Relaxed surfaces of CeOCl2 (P63/mmc)

Miller indices refer to the conventional cell with roughly a = 3.8 Å, c = 12.9 Å. A slab's termination, or an adsorbate's site, needn't be the most stable one. Unless it was free, the lattice is the bulk crystal's, which may come from another functional.

A (0001) slab (2 Ce, 4 Cl and 2 O atoms), relaxed in r2SCAN+rVV10:
8
Lattice="3.8352 0 0 -1.9176 3.3214 0 0 0 26.0524" pbc="T T F"
Cl 1.918 1.107 7.778
Ce 0 0 9.682
O 0 2.214 9.684
Cl 1.918 1.107 11.585
Cl 0 2.214 14.468
Ce 0 0 16.371
O 1.918 1.107 16.368
Cl 0 2.214 18.275
